Relaxed structures: ZnO/Mg0.3125Cd0.1875Zn0.5O on In0.3125Ga0.6875N(10−10)

Each layer is strained to the substrate's lattice, and an alloy is one quasirandom cell.

Bulk ZnO, strained in its (10-10) plane (ZnO), relaxed in r2SCAN+rVV10:
{"group": "P2_1", "cell": {"a": 3.182, "b": 5.348, "c": 3.182, "beta": 117.63}, "sites": [["O", "2a", 0.3265, 0.3765, 0.6724], ["Zn", "2a", 0.3321, 0.7485, 0.6693]]}

Bulk Mg0.3125Cd0.1875Zn0.5O, strained in its (10-10) plane (3 Cd, 5 Mg, 16 O and 8 Zn atoms), relaxed in r2SCAN+rVV10:
32
Lattice="10.696 0 0 0 6.59 0 0 -3.295 5.7071" pbc="T T T"
O 5.977 1.51 0.918
Mg 9.41 4.944 0.933
O 0.714 4.966 0.938
O 5.922 5.08 0.895
Zn 4.02 1.614 0.977
Zn 9.335 1.615 0.958
Zn 3.958 4.97 0.953
O 0.626 1.638 1.066
Zn 1.364 3.298 1.845
O 8.838 3.307 1.782
Mg 1.301 0.012 1.915
O 3.289 0.004 1.919
Mg 6.676 -0.012 1.903
O 8.683 -0.041 1.886
O 3.382 3.286 1.878
Cd 6.66 3.309 1.886
O 0.552 0.134 3.73
O 0.881 3.2 3.738
Zn 4.078 0.022 3.757
O 6.058 0.008 3.783
Zn 9.258 0.023 3.813
Zn 3.996 3.253 3.792
O 5.981 3.276 3.935
Cd 9.399 3.284 3.862
O 3.598 -1.636 4.74
O 3.369 1.609 4.746
Cd 1.417 -1.562 4.763
Mg 6.569 -1.641 4.77
O 8.572 -1.536 4.835
Zn 1.377 1.609 4.759
Mg 6.604 1.632 4.776
O 8.576 1.545 4.864

A superlattice of the two layers (6 Cd, 10 Mg, 64 O and 48 Zn atoms), relaxed in r2SCAN:
128
Lattice="10.696 0 0 0 6.59 0 0 0 22.3027" pbc="T T T"
Zn 4.047 1.646 0.929
O 6.026 1.658 0.947
Zn 9.269 1.667 0.938
O 0.656 4.926 0.861
Zn 3.982 4.931 0.877
O 5.967 4.918 0.924
Zn 9.341 4.902 0.911
O 0.556 1.643 1.075
Zn 1.303 3.307 1.838
O 3.296 3.286 1.768
Zn 6.662 3.305 1.837
O 8.647 3.307 1.847
Zn 1.301 6.559 1.812
O 3.299 6.584 1.751
Zn 6.656 6.568 1.793
O 8.653 6.56 1.775
Zn 3.978 3.293 3.643
Zn 3.983 6.587 3.627
Zn 9.332 6.583 3.643
O 0.64 3.308 3.696
O 5.965 3.294 3.681
Zn 9.345 3.296 3.685
O 0.632 6.572 3.676
O 5.975 6.587 3.655
Zn 1.314 1.639 4.532
O 3.306 1.641 4.513
Zn 6.664 1.645 4.525
O 8.658 1.638 4.525
O 3.317 4.945 4.519
Zn 6.661 4.942 4.53
O 8.652 4.947 4.534
Zn 1.331 4.947 4.561
O 0.648 1.65 6.401
Zn 3.994 1.65 6.383
O 5.984 1.658 6.383
Zn 9.353 1.653 6.384
O 0.644 4.942 6.413
Zn 4 4.942 6.388
O 5.987 4.934 6.388
Zn 9.351 4.938 6.388
Zn 6.678 0.002 7.216
O 8.667 0.002 7.232
Zn 1.334 0.001 7.267
O 3.32 0.001 7.256
Zn 1.331 3.297 7.276
O 3.324 3.296 7.27
Zn 6.674 3.294 7.264
O 8.666 3.294 7.261
O 5.993 0.001 9.059
Zn 9.352 0.001 9.081
O 0.636 3.311 9.135
Zn 4.021 3.302 9.135
O 6.013 3.302 9.137
Zn 9.331 3.3 9.131
O 0.648 6.588 9.125
Zn 4.012 6.589 9.121
O 3.327 1.648 9.995
Zn 6.673 1.62 9.966
O 8.672 1.63 9.981
Zn 1.336 1.655 9.968
Zn 1.335 4.948 10.014
O 3.324 4.948 10.011
Zn 6.688 4.979 9.968
O 8.687 4.967 9.998
O 5.945 1.496 11.786
O 0.718 1.644 11.835
Zn 9.422 1.602 11.827
Mg 9.424 4.993 11.824
O 5.958 5.11 11.794
Zn 3.981 1.619 11.867
O 0.708 4.988 11.901
Zn 3.99 4.99 11.885
O 8.852 3.307 12.586
Zn 1.396 3.297 12.698
Cd 6.669 3.296 12.73
Mg 1.333 0.047 12.79
O 3.309 0.012 12.843
Mg 6.703 0.016 12.791
O 3.418 3.301 12.789
O 8.7 6.583 12.778
O 0.577 0.159 14.596
O 0.879 3.189 14.589
Zn 4.108 0.027 14.661
O 6.09 0.015 14.669
Zn 9.286 0.031 14.701
Zn 4.044 3.259 14.688
Cd 9.395 3.283 14.689
O 6.034 3.279 14.807
Zn 1.401 1.625 15.638
O 3.395 1.619 15.634
Cd 1.428 5.024 15.6
O 3.615 4.954 15.625
Mg 6.608 4.955 15.647
Mg 6.635 1.633 15.661
O 8.6 1.556 15.739
O 8.605 5.051 15.699
Mg 9.425 1.645 17.511
O 0.727 1.668 17.516
Zn 3.995 1.664 17.538
O 5.96 1.772 17.489
O 6.013 4.814 17.502
Zn 9.36 4.917 17.535
O 0.655 4.93 17.627
Zn 4.05 4.902 17.558
Zn 1.38 0.002 18.421
O 8.859 0.014 18.377
O 8.704 3.255 18.445
Cd 6.681 0.009 18.52
Mg 1.325 3.304 18.475
O 3.308 3.291 18.477
Mg 6.704 3.285 18.478
O 3.407 6.574 18.458
Zn 4.095 3.305 20.303
O 6.073 3.295 20.348
O 0.584 3.399 20.289
O 0.899 6.502 20.318
Zn 9.294 3.299 20.359
Zn 4.018 6.548 20.366
Cd 9.419 6.571 20.472
O 6.005 6.563 20.586
O 3.613 1.66 21.295
Zn 1.386 4.892 21.305
O 3.382 4.892 21.28
Cd 1.431 1.723 21.382
Mg 6.592 1.675 21.366
O 8.58 1.77 21.394
O 8.577 4.804 21.405
Mg 6.619 4.888 21.374
